Relaxed structures from a DFT study of Al(C2H5)3F adsorbed on Al/Ir-terminated IrAl(110)

They can include metastable forms and reference structures, such as a clean host or a free molecule. Learned potentials proposed many of the starting structures, and made any amorphous part.

A slab (Al33C6FH15Ir32), relaxed in rev-vdW-DF2 with the first 32 atoms held:
87
Lattice="10.4141 0 0 -3.4714 9.8185 0 0 0 25" pbc="T T F"
Ir 0.868 1.227 6
Al 3.471 1.227 6
Ir 6.075 1.227 6
Al 8.678 1.227 6
Al 0 3.682 6
Ir 2.603 3.682 6
Al 5.207 3.682 6
Ir 7.81 3.682 6
Ir -0.868 6.136 6
Al 1.736 6.136 6
Ir 4.339 6.136 6
Al 6.943 6.136 6
Al -1.736 8.591 6
Ir 0.868 8.591 6
Al 3.471 8.591 6
Ir 6.075 8.591 6
Al 0 0 8.126
Ir 2.603 0 8.126
Al 5.207 0 8.126
Ir 7.81 0 8.126
Ir -0.868 2.455 8.126
Al 1.736 2.455 8.126
Ir 4.339 2.455 8.126
Al 6.943 2.455 8.126
Al -1.736 4.909 8.126
Ir 0.868 4.909 8.126
Al 3.471 4.909 8.126
Ir 6.075 4.909 8.126
Ir -2.603 7.364 8.126
Al 0 7.364 8.126
Ir 2.603 7.364 8.126
Al 5.207 7.364 8.126
Ir 0.82 1.248 10.235
Ir 6.123 1.203 10.239
Ir 7.849 3.644 10.239
Ir 2.597 3.689 10.189
Ir -0.877 6.138 10.186
Al 1.727 6.142 10.225
Ir 4.33 6.141 10.189
Ir 0.864 8.599 10.186
Ir 6.039 8.629 10.235
Al 3.472 1.236 10.252
Al -0.004 3.684 10.274
Al 5.211 3.679 10.266
Al 6.935 6.133 10.252
Al -1.75 8.602 10.262
Al 3.468 8.594 10.274
Al 8.687 1.221 10.409
Ir 0.871 4.971 12.232
Ir 2.546 7.34 12.232
Ir 2.586 0.032 12.251
Ir 4.311 2.474 12.268
Ir 6.047 4.929 12.269
Ir 7.774 7.371 12.25
Al 1.748 2.47 12.425
Al 5.197 7.347 12.425
Al 5.127 0.028 12.473
Al 6.882 2.497 12.481
Ir -0.86 2.602 12.544
Al 3.467 4.912 12.514
Al 8.625 4.976 12.472
Al -0.059 7.405 12.466
Ir 4.203 9.76 12.543
Al -3.399 9.769 12.707
Al 8.694 1.215 14.482
F 10.231 0.131 14.562
H 1.146 2.708 14.583
C 0.051 2.9 14.609
H 4.806 7.829 14.575
C 4.24 8.787 14.601
H 0.389 5.06 14.7
H 2.329 7.721 14.678
C 2.881 8.497 15.241
C -0.156 4.273 15.253
H -1.217 4.568 15.283
H 2.238 9.39 15.284
H -0.207 2.167 15.4
H 4.833 9.284 15.396
H 6.767 1.481 16.12
C 7.817 1.821 16.147
H 7.763 2.924 16.12
H 0.224 4.272 16.291
H 3.014 8.126 16.274
H 8.512 0.267 17.544
C 8.477 1.366 17.46
H 9.516 1.723 17.545
H 7.937 1.738 18.346

A slab (Al33C6FH15Ir32), relaxed in rev-vdW-DF2 with the first 32 atoms held:
87
Lattice="10.4141 0 0 -3.4714 9.8185 0 0 0 25" pbc="T T F"
Ir 0.868 1.227 6
Al 3.471 1.227 6
Ir 6.075 1.227 6
Al 8.678 1.227 6
Al 0 3.682 6
Ir 2.603 3.682 6
Al 5.207 3.682 6
Ir 7.81 3.682 6
Ir -0.868 6.136 6
Al 1.736 6.136 6
Ir 4.339 6.136 6
Al 6.943 6.136 6
Al -1.736 8.591 6
Ir 0.868 8.591 6
Al 3.471 8.591 6
Ir 6.075 8.591 6
Al 0 0 8.126
Ir 2.603 0 8.126
Al 5.207 0 8.126
Ir 7.81 0 8.126
Ir -0.868 2.455 8.126
Al 1.736 2.455 8.126
Ir 4.339 2.455 8.126
Al 6.943 2.455 8.126
Al -1.736 4.909 8.126
Ir 0.868 4.909 8.126
Al 3.471 4.909 8.126
Ir 6.075 4.909 8.126
Ir -2.603 7.364 8.126
Al 0 7.364 8.126
Ir 2.603 7.364 8.126
Al 5.207 7.364 8.126
Ir 0.862 1.229 10.184
Al 3.463 1.229 10.228
Ir 6.065 1.23 10.192
Ir 2.601 3.688 10.188
Ir 7.778 3.714 10.228
Ir 4.39 6.109 10.245
Ir -0.927 6.161 10.243
Ir 0.86 8.593 10.187
Ir 6.11 8.557 10.228
Al 8.673 1.227 10.253
Al -0.01 3.697 10.26
Al 5.207 3.683 10.276
Al 1.735 6.143 10.253
Al -1.74 8.595 10.28
Al 3.474 8.588 10.263
Al 6.945 6.123 10.405
Ir 2.619 0.05 12.238
Ir 4.277 2.429 12.232
Ir 9.519 2.485 12.249
Ir 7.787 0.019 12.263
Ir 0.864 4.935 12.254
Ir 2.583 7.376 12.265
Al 10.371 0.091 12.442
Al 6.949 2.44 12.428
Al 0.017 7.37 12.422
Al 1.685 2.481 12.489
Ir 5.967 4.83 12.549
Al 3.408 4.931 12.489
Al 5.148 7.397 12.466
Al 1.734 9.813 12.508
Ir -2.622 7.518 12.552
Al -1.643 4.894 12.73
H 6.689 2.689 14.421
C 6.137 3.666 14.5
Al 6.976 6.129 14.515
H 4.215 2.616 14.637
F 8.557 5.148 14.605
H -1.071 8.538 14.552
C -2.082 8.112 14.673
H 0.681 0.346 14.898
C 4.826 3.337 15.216
H 6.809 4.122 15.243
H 4.206 4.229 15.379
H -1.871 7.289 15.386
H 6.4 8.968 15.353
C -2.936 9.178 15.369
H 3.948 6.373 15.558
H 4.588 7.999 15.728
H 5.032 2.874 16.199
C 6.043 6.421 16.248
C 4.617 6.993 16.177
H -2.632 9.287 16.425
H 6.012 5.452 16.776
H 6.666 7.071 16.885
H 4.158 7.07 17.176

A slab (Al33C6FH15Ir32), relaxed in rev-vdW-DF2 with the first 32 atoms held:
87
Lattice="10.4141 0 0 -3.4714 9.8185 0 0 0 25" pbc="T T F"
Ir 0.868 1.227 6
Al 3.471 1.227 6
Ir 6.075 1.227 6
Al 8.678 1.227 6
Al 0 3.682 6
Ir 2.603 3.682 6
Al 5.207 3.682 6
Ir 7.81 3.682 6
Ir -0.868 6.136 6
Al 1.736 6.136 6
Ir 4.339 6.136 6
Al 6.943 6.136 6
Al -1.736 8.591 6
Ir 0.868 8.591 6
Al 3.471 8.591 6
Ir 6.075 8.591 6
Al 0 0 8.126
Ir 2.603 0 8.126
Al 5.207 0 8.126
Ir 7.81 0 8.126
Ir -0.868 2.455 8.126
Al 1.736 2.455 8.126
Ir 4.339 2.455 8.126
Al 6.943 2.455 8.126
Al -1.736 4.909 8.126
Ir 0.868 4.909 8.126
Al 3.471 4.909 8.126
Ir 6.075 4.909 8.126
Ir -2.603 7.364 8.126
Al 0 7.364 8.126
Ir 2.603 7.364 8.126
Al 5.207 7.364 8.126
Ir 0.875 1.227 10.188
Ir 6.079 1.221 10.186
Al 8.683 1.22 10.227
Ir 2.561 3.721 10.244
Ir 7.817 3.674 10.192
Ir -0.826 6.117 10.229
Ir 4.295 6.159 10.228
Ir 0.911 8.544 10.242
Ir 6.079 8.586 10.184
Al 3.478 1.229 10.253
Al 0.001 3.682 10.276
Al 5.203 3.683 10.263
Al 6.945 6.131 10.253
Al -1.717 8.586 10.261
Al 3.477 8.588 10.28
Al 1.722 6.135 10.405
Ir 7.854 0.031 12.237
Ir 9.543 2.388 12.232
Ir -2.565 7.347 12.249
Ir 2.629 0.005 12.254
Ir 4.358 2.439 12.264
Ir 6.101 4.893 12.263
Al 5.208 0.018 12.42
Al 8.663 4.909 12.429
Al 5.307 7.353 12.443
Al 1.777 2.401 12.486
Al 6.939 2.451 12.51
Ir 0.832 4.78 12.549
Al 3.524 4.865 12.465
Al -3.428 9.779 12.488
Ir 2.754 7.399 12.552
Al -0.046 7.446 12.732
H -1.413 4.733 14.429
C -0.308 4.547 14.507
Al 1.72 6.163 14.515
F 0.262 7.325 14.604
H 3.161 9.217 14.55
H -0.644 2.384 14.65
C 3.118 8.12 14.673
H 5.287 8.174 14.896
C -0.167 3.202 15.223
H -0.105 5.333 15.251
H 0.884 2.921 15.377
H 4.594 6.613 15.361
C 4.415 7.696 15.371
H 2.274 8.031 15.386
H 2.999 3.402 15.551
H 4.302 4.569 15.696
H -0.661 3.242 16.211
C 3.356 4.247 16.16
C 2.324 5.386 16.242
H 4.41 8.026 16.425
H 1.43 5.018 16.776
H 2.722 6.194 16.879
H 3.605 3.848 17.158
